Relaxed structures from a DFT study of a vacancy of C next to a vacancy of C in SiC (F-43m)

They can include metastable forms and reference structures, such as a clean host or a free molecule. Learned potentials proposed many of the starting structures, and made any amorphous part.

A periodic cell (C126Si128), relaxed in DD-r2SCAN (15.3% exact exchange):
254
Lattice="-8.6887 8.6887 8.6887 8.6887 -8.6887 8.6887 8.6887 8.6887 -8.6887" pbc="T T T"
Si 8.651 6.489 -6.48
Si 6.53 8.678 -6.516
C 9.789 7.56 -5.466
C 5.432 7.606 -5.427
C 7.605 9.768 -5.433
Si 8.687 8.678 -4.358
Si 8.679 4.338 -4.321
Si 6.504 6.523 -4.333
Si 10.863 6.509 -4.342
Si 4.341 8.705 -4.334
C 3.258 3.256 -3.257
C 7.599 3.257 -3.251
C 11.946 3.259 -3.258
C 5.426 5.43 -3.255
C 9.772 5.431 -3.255
C 3.258 7.609 -3.253
C 7.599 7.606 -3.261
C 5.415 9.8 -3.243
C 3.226 12.007 -3.208
Si 8.697 2.179 -2.166
Si 13.037 2.169 -2.169
Si 2.173 4.339 -2.167
Si 6.511 4.344 -2.166
Si 10.864 4.346 -2.167
Si 4.339 6.52 -2.167
Si 8.684 6.52 -2.168
Si 2.17 8.697 -2.166
Si 6.505 8.705 -2.169
Si 4.319 10.908 -2.148
C 7.623 1.104 -1.086
C 11.949 1.085 -1.084
C 1.088 3.249 -1.084
C 14.129 3.246 -1.083
C 5.429 3.256 -1.086
C 9.781 3.264 -1.084
C 3.255 5.43 -1.084
C 7.599 5.433 -1.086
C 1.086 7.605 -1.083
C 5.425 7.609 -1.086
C 9.768 7.607 -1.086
C 3.249 9.788 -1.078
C 1.165 16.21 -1.137
Si 8.695 0.005 0.003
Si 13.035 -0.002 0.003
Si 2.181 2.152 -0.01
Si 6.521 2.173 -0.001
Si 10.865 2.174 0.003
Si 0.002 4.336 0
Si 4.339 4.339 -0.002
Si 8.688 4.347 0.001
Si 2.169 6.515 0.002
Si 6.509 6.52 -0.001
Si 4.338 8.697 0.001
Si 2.162 10.862 0.009
C 7.616 -1.078 1.095
C 11.946 -1.081 1.092
C 1.103 1.051 1.068
C 5.44 1.089 1.085
C 9.78 1.09 1.088
C 14.13 1.075 1.09
C -1.081 3.246 1.088
C 3.255 3.249 1.083
C 7.603 3.261 1.084
C 11.952 3.257 1.088
C 1.083 5.427 1.088
C 5.42 5.43 1.078
C 9.773 5.433 1.085
C -1.086 7.6 1.085
C 3.255 7.605 1.086
C 7.593 7.609 1.081
C 1.079 9.774 1.093
C 5.418 9.786 1.088
C -1.101 11.943 1.107
C 3.229 11.936 1.12
C -1.051 16.249 1.071
Si 2.205 -0.078 2.088
Si 8.694 -2.168 2.181
Si 13.028 -2.169 2.176
Si 6.518 0.002 2.174
Si 10.861 0.011 2.183
Si 0.013 2.148 2.158
Si 4.343 2.158 2.164
Si 8.688 2.173 2.171
Si 13.037 2.175 2.182
Si -2.174 4.339 2.178
Si 2.171 4.336 2.17
Si 6.503 4.342 2.161
Si 10.86 4.346 2.172
Si -0.004 6.512 2.176
Si 4.34 6.516 2.169
Si 8.679 6.52 2.166
Si 2.17 8.685 2.175
Si 6.51 8.695 2.171
Si -0.009 10.846 2.181
Si 4.338 10.855 2.192
Si 2.167 12.993 2.215
C 3.252 1.047 3.229
C 7.578 5.43 3.236
C 3.243 14.126 3.238
C 7.624 -3.258 3.282
C 11.946 -3.256 3.261
C 5.438 -1.087 3.269
C 9.779 -1.08 3.267
C 7.604 1.089 3.262
C 11.944 1.104 3.276
C 1.083 3.246 3.253
C -3.268 3.268 3.274
C 5.424 3.252 3.254
C 9.769 3.26 3.252
C -1.094 5.429 3.265
C 3.257 5.427 3.257
C 1.087 7.6 3.258
C 5.423 7.604 3.255
C -1.089 9.772 3.261
C 3.254 9.768 3.271
C 1.064 11.943 3.272
C -1.098 14.098 3.27
Si 13.026 -4.345 4.349
Si 6.523 -2.172 4.348
Si 4.344 -0.007 4.337
Si 2.172 2.15 4.323
Si 6.51 2.169 4.342
Si -0.006 4.339 4.345
Si 4.344 4.338 4.342
Si 8.664 4.346 4.314
Si 2.172 6.512 4.344
Si 6.512 6.517 4.337
Si 0.003 8.685 4.343
Si -2.174 10.862 4.346
Si 4.345 13.026 4.341
Si 8.699 -4.347 4.357
Si 10.861 -2.169 4.351
Si 8.689 0.006 4.35
Si -2.179 2.179 4.351
Si 10.852 2.205 4.369
Si -4.365 4.367 4.37
Si -2.182 6.525 4.354
Si 4.344 8.683 4.351
Si 2.177 10.852 4.356
C 7.606 -5.436 5.436
C 5.426 -3.26 5.427
C 9.782 -3.259 5.44
C 3.254 -1.091 5.428
C 7.605 -1.085 5.437
C 1.082 1.075 5.419
C 5.425 1.083 5.429
C 9.772 1.097 5.442
C 3.255 3.246 5.42
C -1.102 3.268 5.439
C 7.597 3.257 5.427
C 1.085 5.426 5.427
C 5.433 5.429 5.434
C 9.712 5.441 5.36
C -1.076 7.606 5.425
C 3.258 7.598 5.434
C 7.591 7.602 5.422
C -3.25 9.78 5.422
C 1.086 9.775 5.433
C 5.431 9.771 5.435
C -3.286 5.454 5.458
Si 6.518 -4.351 6.516
Si 4.342 -2.175 6.516
Si 8.691 -2.173 6.52
Si 2.168 -0.002 6.514
Si 6.509 -0.006 6.516
Si -0.011 2.175 6.512
Si 4.341 2.169 6.511
Si 8.668 2.166 6.522
Si 2.17 4.338 6.509
Si 6.519 4.337 6.515
Si -2.199 4.367 6.536
Si 0.001 6.516 6.515
Si 4.344 6.513 6.518
Si 8.704 6.526 6.494
Si -4.346 6.637 6.518
Si -2.141 8.711 6.511
Si 2.174 8.686 6.519
Si 6.523 8.682 6.516
Si -4.342 10.854 6.514
Si 10.747 4.45 6.554
C 3.261 -3.26 7.604
C 7.603 -3.262 7.603
C 5.427 -1.091 7.602
C -1.104 1.104 7.605
C 3.256 1.085 7.599
C 7.589 1.079 7.606
C 9.74 3.248 7.631
C -3.309 3.319 7.634
C 1.084 3.257 7.597
C 5.429 3.259 7.602
C -1.083 5.435 7.606
C 3.256 5.429 7.6
C 7.622 5.437 7.617
C 1.087 7.603 7.603
C 5.432 7.598 7.606
C -3.188 7.653 7.595
C 7.631 9.736 7.608
C -5.42 9.763 7.591
Si -5.956 6.165 8.128
Si 6.537 -6.539 8.688
Si 4.351 -4.35 8.69
Si 2.17 -2.17 8.689
Si 6.516 -2.177 8.688
Si -0.012 0.011 8.687
Si 4.341 -0.003 8.686
Si 8.685 -0.003 8.69
Si -2.198 2.205 8.697
Si 2.168 2.173 8.684
Si 6.504 2.164 8.683
Si -0.001 4.346 8.688
Si 4.338 4.346 8.685
Si 8.645 4.304 8.694
Si -2.156 6.529 8.696
Si 2.171 6.518 8.69
Si 6.513 6.509 8.686
Si -8.606 8.611 8.655
Si -4.324 8.675 8.679
Si -4.383 4.45 8.802
C -5.381 7.522 9.695
C 5.433 -3.263 9.775
C 3.257 -1.086 9.773
C 1.083 1.09 9.769
C 5.427 1.086 9.774
C -1.081 3.26 9.78
C 3.255 3.264 9.767
C -3.189 5.441 9.837
C 1.087 5.433 9.776
C 5.427 5.431 9.777
Si -4.323 6.526 10.844
Si 4.345 -2.173 10.859
Si 2.169 0.005 10.854
Si 6.517 -0.003 10.857
Si 0.001 2.173 10.86
Si 4.337 2.179 10.851
Si -2.142 4.346 10.885
Si 2.17 4.347 10.861
Si 6.492 4.338 10.869
C 3.254 -3.253 11.943
C 1.076 -1.078 11.933
C 5.435 -1.083 11.937
C -1.09 1.089 11.945
C 3.257 1.104 11.925
C 1.087 3.261 11.946
C 5.422 3.257 11.95
C -3.256 3.257 11.952
Si 2.165 -2.16 13.017
Si -0.003 0.002 13.03
Si 4.35 0.023 13.001
Si -2.17 2.169 13.038
Si 2.172 2.173 13.028
C 3.265 -1.035 14.048
C 1.087 1.089 14.109
Si 2.181 -0.014 15.184
Si 0.007 2.158 15.206

A periodic cell (C126Si128, charge +2), relaxed in r2SCAN:
254
Lattice="-8.7134 8.7134 8.7134 8.7134 -8.7134 8.7134 8.7134 8.7134 -8.7134" pbc="T T T"
Si 8.651 6.546 -6.473
Si 6.539 8.713 -6.528
C 9.817 7.594 -5.477
C 5.449 7.623 -5.447
C 7.624 9.8 -5.446
Si 10.891 6.531 -4.35
Si 4.353 8.712 -4.352
Si 8.706 8.713 -4.361
Si 8.708 4.351 -4.334
Si 6.522 6.541 -4.344
C 7.625 3.271 -3.263
C 5.444 5.445 -3.266
C 9.803 5.446 -3.267
C 3.266 7.621 -3.267
C 7.625 7.623 -3.271
C 5.439 9.805 -3.261
C 3.261 12.002 -3.223
Si 4.365 2.191 -2.187
Si 8.728 2.192 -2.174
Si 13.075 2.174 -2.175
Si 6.536 4.36 -2.173
Si 10.898 4.36 -2.172
Si 4.352 6.532 -2.174
Si 8.714 6.536 -2.173
Si 6.53 8.712 -2.175
Si 4.345 10.878 -2.167
C 7.649 1.118 -1.088
C 11.984 1.089 -1.088
C 1.087 3.267 -1.088
C 5.449 3.274 -1.088
C 9.814 3.276 -1.086
C 14.167 3.258 -1.088
C 3.264 5.444 -1.086
C 7.627 5.448 -1.087
C 5.445 7.621 -1.088
C 3.26 9.793 -1.082
C 7.611 9.81 -1.09
C 5.401 12.002 -1.083
C 1.068 11.957 -1.041
Si 4.401 0.036 -0.015
Si 8.718 0.009 -0.001
Si 13.071 0 0.003
Si 2.186 2.18 -0.008
Si 6.549 2.194 -0.001
Si 10.896 2.18 0.002
Si -0.004 4.354 0.002
Si 4.357 4.357 0.003
Si 8.72 4.362 0.003
Si 2.173 6.528 0.005
Si 6.536 6.533 0.003
Si 4.353 8.699 0.005
Si 2.162 10.844 0.016
Si 6.529 10.89 0.013
Si 4.352 12.995 0.095
C 7.624 -1.084 1.09
C 11.981 -1.086 1.092
C 1.103 1.072 1.075
C 5.461 1.111 1.095
C 9.806 1.092 1.093
C 14.168 1.083 1.093
C -1.089 3.262 1.095
C 3.266 3.267 1.091
C 7.633 3.276 1.095
C 11.986 3.266 1.093
C 1.081 5.443 1.097
C 5.449 5.445 1.095
C 9.807 5.449 1.093
C 3.266 7.617 1.094
C 7.622 7.625 1.091
C 1.077 9.785 1.101
C 5.434 9.802 1.092
C -1.1 11.972 1.11
C 3.219 11.957 1.11
C -1.058 16.307 1.075
Si 2.192 -0.039 2.119
Si 8.713 -2.175 2.175
Si 13.064 -2.177 2.178
Si 6.537 0.005 2.177
Si 10.889 0.003 2.182
Si 0.005 2.171 2.172
Si 4.358 2.181 2.177
Si 8.715 2.179 2.178
Si 13.072 2.183 2.188
Si -2.184 4.356 2.187
Si 2.176 4.354 2.182
Si 6.539 4.356 2.183
Si 10.897 4.36 2.178
Si -0.01 6.53 2.188
Si 4.358 6.529 2.184
Si 8.717 6.538 2.179
Si 2.175 8.695 2.186
Si 6.535 8.708 2.184
Si -0.011 10.869 2.189
Si 4.356 10.864 2.207
Si 2.152 13.031 2.214
C 3.264 1.061 3.239
C 3.24 14.166 3.235
C 11.979 -3.265 3.265
C 5.442 -1.094 3.259
C 9.801 -1.088 3.27
C 7.626 1.091 3.271
C 11.982 1.096 3.281
C -3.28 3.278 3.29
C 1.083 3.262 3.267
C 5.447 3.268 3.273
C 9.808 3.269 3.273
C -1.108 5.447 3.286
C 3.269 5.442 3.273
C 7.634 5.447 3.278
C 1.088 7.617 3.272
C 5.448 7.62 3.272
C -1.093 9.799 3.271
C 3.261 9.791 3.278
C 7.621 9.804 3.265
C 1.068 11.972 3.278
C 5.437 11.98 3.26
C -1.097 14.14 3.275
Si 4.353 -0.005 4.348
Si 2.176 2.166 4.341
Si 13.064 -4.353 4.355
Si 6.529 -2.18 4.352
Si 10.888 -2.181 4.356
Si 8.708 -0.005 4.356
Si -2.186 2.184 4.364
Si 6.531 2.175 4.355
Si 10.878 2.176 4.363
Si 8.717 4.346 4.353
Si -4.369 4.385 4.379
Si -0.009 4.356 4.362
Si 4.359 4.353 4.361
Si 2.178 6.529 4.361
Si 6.539 6.533 4.362
Si -2.196 6.554 4.374
Si 0.004 8.711 4.356
Si 4.361 8.702 4.367
Si -2.175 10.902 4.353
Si 2.183 10.881 4.37
Si 6.536 10.888 4.36
Si 4.349 13.062 4.352
C 7.619 -5.445 5.444
C 11.979 -5.44 5.442
C 5.434 -3.268 5.435
C 9.797 -3.268 5.442
C 3.263 -1.092 5.44
C 7.619 -1.094 5.444
C 1.085 1.083 5.437
C 5.443 1.085 5.442
C 3.266 3.258 5.438
C 1.086 5.442 5.446
C -1.082 7.633 5.444
C 7.632 7.619 5.45
C -3.257 9.821 5.435
C 1.09 9.804 5.447
C 5.45 9.798 5.448
C 3.267 11.981 5.443
C 9.8 1.089 5.457
C -1.112 3.278 5.458
C 7.631 3.267 5.454
C 5.456 5.445 5.457
C -3.325 5.484 5.503
C 9.831 5.456 5.467
C 3.268 7.62 5.45
Si 8.715 -6.532 6.533
Si 6.53 -4.36 6.532
Si 10.888 -4.356 6.534
Si 4.353 -2.18 6.535
Si 8.708 -2.185 6.534
Si 2.175 0 6.534
Si 6.525 -0.011 6.531
Si 10.886 -0.014 6.538
Si -0.01 2.183 6.532
Si 4.353 2.174 6.53
Si 8.684 2.15 6.535
Si 6.539 4.349 6.542
Si 10.796 4.282 6.54
Si -2.201 4.385 6.547
Si 2.176 4.352 6.529
Si 0.003 6.539 6.532
Si 4.357 6.533 6.539
Si 8.728 6.54 6.533
Si -4.368 6.74 6.546
Si 2.181 8.712 6.538
Si 6.543 8.708 6.538
Si -2.134 8.759 6.52
C 3.271 -3.268 7.626
C 7.618 -3.271 7.622
C 1.086 -1.086 7.624
C 5.441 -1.093 7.623
C 9.798 -1.096 7.626
C 3.266 1.089 7.621
C 7.614 1.077 7.63
C 1.085 3.266 7.619
C 5.448 3.267 7.624
C 3.266 5.446 7.62
C -1.092 5.451 7.624
C -7.553 7.582 7.574
C 1.088 7.627 7.624
C 5.451 7.622 7.628
C -3.188 7.707 7.62
C -5.434 9.81 7.612
C 7.656 5.453 7.651
Si -6.067 6.529 8.245
Si 6.55 -6.548 8.715
Si 4.362 -4.361 8.715
Si 2.18 -2.176 8.715
Si 6.531 -2.184 8.713
Si -0.004 0.003 8.716
Si 4.353 -0.001 8.711
Si 8.705 -0.018 8.716
Si 2.176 2.18 8.708
Si 6.522 2.168 8.708
Si 8.677 4.317 8.74
Si 0 4.36 8.708
Si 4.35 4.36 8.707
Si 2.176 6.537 8.711
Si 6.528 6.53 8.714
Si -2.164 6.559 8.693
Si -8.655 8.674 8.7
C -5.396 7.582 9.731
C 5.445 -3.271 9.805
C 3.267 -1.087 9.803
C 7.62 -1.096 9.804
C 1.085 1.092 9.798
C 5.444 1.09 9.801
C -1.095 3.269 9.796
C 3.264 3.276 9.791
C 1.085 5.449 9.798
C 5.445 5.446 9.801
C -3.289 5.456 9.774
Si 4.36 -2.175 10.889
Si 2.179 0.009 10.887
Si 6.536 -0.002 10.887
Si 0 2.179 10.89
Si 4.352 2.192 10.877
Si -2.175 4.346 10.888
Si 2.175 4.362 10.885
Si 6.512 4.351 10.896
Si -4.355 6.54 10.877
C 3.268 -3.262 11.984
C 1.088 -1.084 11.98
C 5.448 -1.081 11.973
C 3.266 1.118 11.956
C 1.083 3.276 11.971
C 5.441 3.271 11.98
C -1.1 5.447 11.97
Si 4.371 0.045 13.026
Si 2.198 -2.154 13.056
Si 0.001 0.005 13.068
Si 2.179 2.194 13.056
Si -0.005 4.356 13.066
C 3.271 -1.007 14.079
C 1.083 1.111 14.144
Si 2.193 0.036 15.204
C -1.061 1.061 16.34

A periodic cell (C126Si128, charge +1, net moment 1 μB), relaxed in r2SCAN:
254
Lattice="-8.7134 8.7134 8.7134 8.7134 -8.7134 8.7134 8.7134 8.7134 -8.7134" pbc="T T T"
Si 8.664 6.521 -6.486
Si 6.544 8.708 -6.53
C 9.816 7.586 -5.479
C 5.447 7.627 -5.444
C 7.625 9.798 -5.447
Si 10.892 6.529 -4.351
Si 8.708 8.708 -4.366
Si 8.705 4.351 -4.332
Si 6.521 6.542 -4.343
Si 4.353 8.724 -4.347
C 3.266 3.269 -3.268
C 7.622 3.269 -3.26
C 11.981 3.269 -3.268
C 5.442 5.446 -3.264
C 9.801 5.447 -3.265
C 3.266 7.628 -3.264
C 7.622 7.627 -3.269
C 5.433 9.821 -3.255
C 3.245 12.031 -3.216
Si 8.725 2.188 -2.173
Si 13.075 2.175 -2.175
Si 2.178 4.354 -2.176
Si 6.532 4.358 -2.172
Si 10.896 4.359 -2.172
Si 4.351 6.537 -2.173
Si 8.71 6.538 -2.173
Si 2.175 8.713 -2.173
Si 6.525 8.724 -2.175
Si 4.336 10.916 -2.158
C 7.646 1.111 -1.088
C 11.984 1.089 -1.087
C 1.09 3.262 -1.087
C 5.446 3.269 -1.088
C 9.811 3.275 -1.087
C 3.264 5.445 -1.086
C 7.623 5.449 -1.088
C 1.087 7.624 -1.087
C 5.442 7.628 -1.088
C 3.259 9.808 -1.081
C 1.061 11.969 -1.051
C 5.394 12.031 -1.067
Si 8.72 0.007 0.001
Si 13.071 -0.001 0.003
Si 2.187 2.168 -0.009
Si 6.543 2.186 -0.001
Si 10.896 2.18 0.003
Si 0 4.351 0.001
Si 4.354 4.354 0.001
Si 8.716 4.361 0.002
Si 2.174 6.532 0.004
Si 6.53 6.537 0.001
Si 4.351 8.713 0.003
Si 2.166 10.874 0.012
C 7.633 -1.082 1.095
C 11.98 -1.084 1.094
C 1.106 1.06 1.072
C 5.456 1.098 1.09
C 9.807 1.093 1.092
C 14.169 1.081 1.093
C -1.086 3.258 1.093
C 3.265 3.262 1.088
C 7.628 3.272 1.09
C 11.986 3.266 1.092
C 1.085 5.443 1.093
C 5.441 5.446 1.087
C 9.803 5.449 1.09
C 3.265 7.624 1.091
C 7.617 7.63 1.087
C 1.08 9.797 1.098
C 5.433 9.811 1.092
C -1.103 11.976 1.111
C 3.229 11.969 1.117
C -1.056 16.3 1.075
Si 2.2 -0.064 2.104
Si 8.717 -2.174 2.183
Si 13.064 -2.175 2.181
Si 6.538 0.004 2.179
Si 10.891 0.009 2.187
Si 0.01 2.161 2.168
Si 4.356 2.171 2.173
Si 8.714 2.179 2.177
Si 13.073 2.183 2.189
Si -2.181 4.354 2.185
Si 2.177 4.351 2.178
Si 6.529 4.355 2.173
Si 10.894 4.36 2.178
Si -0.006 6.531 2.184
Si 4.355 6.532 2.179
Si 8.709 6.539 2.174
Si 2.176 8.705 2.184
Si 6.531 8.716 2.18
Si -0.01 10.875 2.189
Si 4.353 10.879 2.202
Si 2.161 13.033 2.22
C 3.263 1.051 3.236
C 3.248 14.167 3.243
C 7.633 -3.266 3.277
C 11.979 -3.265 3.269
C 5.448 -1.091 3.27
C 9.805 -1.084 3.274
C 7.626 1.092 3.271
C 11.979 1.105 3.285
C -3.278 3.279 3.286
C 1.085 3.258 3.264
C 5.442 3.264 3.267
C 9.801 3.27 3.267
C -1.101 5.446 3.279
C 3.268 5.443 3.269
C 7.614 5.447 3.259
C 1.089 7.621 3.269
C 5.443 7.624 3.268
C -1.092 9.8 3.27
C 3.263 9.796 3.279
C 1.067 11.976 3.281
C -1.102 14.139 3.28
Si 4.355 -0.006 4.349
Si 2.177 2.159 4.337
Si 8.701 4.354 4.337
Si 8.718 -4.358 4.363
Si 13.063 -4.355 4.359
Si 6.537 -2.179 4.357
Si 10.891 -2.177 4.361
Si 8.711 0.002 4.36
Si -2.186 2.186 4.364
Si 6.53 2.176 4.354
Si 10.88 2.2 4.375
Si -4.373 4.383 4.381
Si -0.007 4.354 4.359
Si 4.357 4.351 4.357
Si -2.191 6.549 4.369
Si 2.178 6.53 4.358
Si 6.534 6.535 4.354
Si 0.004 8.711 4.355
Si 4.358 8.706 4.365
Si -2.178 10.897 4.356
Si 2.183 10.883 4.369
Si 4.354 13.063 4.354
C 7.625 -5.449 5.449
C 5.439 -3.268 5.44
C 3.263 -1.093 5.443
C 7.624 -1.089 5.449
C 1.085 1.081 5.436
C 5.442 1.086 5.443
C 3.265 3.256 5.435
C 7.624 3.268 5.448
C 1.088 5.442 5.444
C 9.776 5.457 5.411
C -1.08 7.63 5.442
C 3.268 7.62 5.449
C 7.622 7.622 5.443
C -3.258 9.813 5.436
C 1.09 9.804 5.448
C 5.448 9.799 5.45
C 9.804 -3.268 5.45
C 9.8 1.097 5.458
C -1.108 3.279 5.456
C 5.452 5.445 5.453
C -3.307 5.477 5.485
Si 6.535 -4.362 6.534
Si 4.354 -2.18 6.535
Si 8.712 -2.181 6.537
Si 2.175 -0.001 6.534
Si 6.527 -0.007 6.533
Si -0.011 2.183 6.532
Si 4.353 2.175 6.53
Si 8.689 2.165 6.539
Si 6.537 4.349 6.537
Si 2.176 4.351 6.528
Si 0.002 6.537 6.533
Si 4.356 6.533 6.537
Si 8.727 6.54 6.519
Si -4.362 6.691 6.54
Si -2.14 8.746 6.524
Si 2.181 8.712 6.538
Si 6.542 8.707 6.536
Si -4.351 10.894 6.529
Si -2.203 4.383 6.551
Si 10.786 4.39 6.563
C 5.456 -5.458 7.626
C 3.271 -3.268 7.626
C 7.622 -3.271 7.624
C 1.084 -1.084 7.625
C 5.442 -1.093 7.624
C -1.107 1.105 7.625
C 3.265 1.089 7.621
C 7.613 1.082 7.629
C 1.086 3.266 7.619
C 5.446 3.269 7.624
C 3.265 5.445 7.621
C -1.088 5.452 7.626
C 7.648 5.454 7.644
C -7.539 7.549 7.574
C 1.09 7.626 7.624
C 5.449 7.621 7.628
C -3.193 7.687 7.618
C -5.434 9.798 7.612
C 7.656 9.765 7.628
Si -6.028 6.343 8.207
Si 6.555 -6.554 8.714
Si 4.364 -4.362 8.715
Si 2.178 -2.176 8.715
Si 6.534 -2.183 8.713
Si -0.009 0.009 8.714
Si 4.353 -0.001 8.711
Si 8.708 -0.008 8.715
Si -2.197 2.2 8.725
Si 2.175 2.18 8.709
Si 6.522 2.17 8.708
Si 8.672 4.32 8.73
Si 0 4.36 8.711
Si 4.35 4.359 8.709
Si 2.177 6.538 8.714
Si 6.529 6.529 8.713
Si -2.161 6.553 8.71
Si -8.639 8.649 8.691
Si -4.324 8.721 8.698
Si -4.385 4.39 8.819
C -5.396 7.55 9.717
C 5.448 -3.271 9.803
C 3.267 -1.087 9.802
C 7.623 -1.093 9.802
C 1.085 1.093 9.798
C 5.443 1.091 9.802
C -1.089 3.271 9.804
C 3.265 3.275 9.794
C 1.088 5.449 9.802
C 5.443 5.447 9.804
C -3.233 5.457 9.829
Si 4.359 -2.177 10.889
Si 2.177 0.007 10.885
Si 6.536 -0.002 10.887
Si 0.001 2.179 10.891
Si 4.351 2.188 10.88
Si -2.159 4.354 10.904
Si 2.176 4.361 10.889
Si 6.51 4.351 10.9
Si -4.341 6.54 10.878
C 3.265 -3.262 11.98
C 1.083 -1.082 11.972
C 5.45 -1.083 11.971
C -1.093 1.092 11.979
C 3.266 1.111 11.958
C -3.27 3.268 11.981
C 1.088 3.272 11.977
C 5.438 3.269 11.983
Si 4.367 0.032 13.032
Si 2.182 -2.16 13.052
Si -0.001 0.004 13.067
Si -2.176 2.176 13.075
Si 2.179 2.186 13.062
C 3.273 -1.026 14.084
C 1.088 1.098 14.148
Si 2.193 0.008 15.216
Si 0.005 2.171 15.249
